Relaxed surfaces of Y3GaO (Pnma)

Miller indices refer to the conventional cell with roughly a = 6.8 Å, b = 9.5 Å, c = 6.7 Å. A slab's termination, or an adsorbate's site, needn't be the most stable one. Unless it was free, the lattice is the bulk crystal's, which may come from another functional.

A (010) slab (8 Ga, 8 O and 24 Y atoms, net moment 6.5 μB), relaxed in r2SCAN+rVV10 with the first 20 atoms held:
40
Lattice="6.4137 0 0 0 6.7185 0 0 0 32.5363" pbc="T T F"
Ga 6.163 0.468 12.485
Y 0.501 3.302 12.485
Ga 3.458 3.828 12.485
Y 2.706 6.661 12.485
Y 4.404 2.073 14.587
Y 5.216 5.433 14.587
O 3.207 0 14.902
O 0 3.359 14.902
Y 1.197 1.286 15.217
Y 2.009 4.645 15.217
Y 3.708 0.057 17.319
Ga 2.956 2.891 17.319
Y 5.913 3.417 17.319
Ga 0.251 6.25 17.319
Y 1.197 1.286 19.422
Y 2.009 4.645 19.422
O 3.207 0 19.737
O 0 3.359 19.737
Y 4.404 2.073 20.052
Y 5.216 5.433 20.052
Y 3.497 0.123 7.611
Y 6.124 3.482 7.611
Ga 3.17 3.161 7.838
Ga 0.037 6.52 7.838
Y 1.278 1.393 9.8
Y 1.929 4.752 9.8
O 3.205 0.034 10.019
O 0.002 3.394 10.019
Y 4.483 2.038 10.337
Y 5.138 5.397 10.337
Ga 6.155 0.456 22.199
Y 0.501 3.299 22.152
Ga 3.465 3.815 22.199
Y 2.706 6.659 22.152
O 3.146 0.048 24.442
Y 4.429 2.099 24.35
O 0.061 3.408 24.442
Y 5.191 5.459 24.35
Y 1.205 1.239 24.876
Y 2.002 4.598 24.876
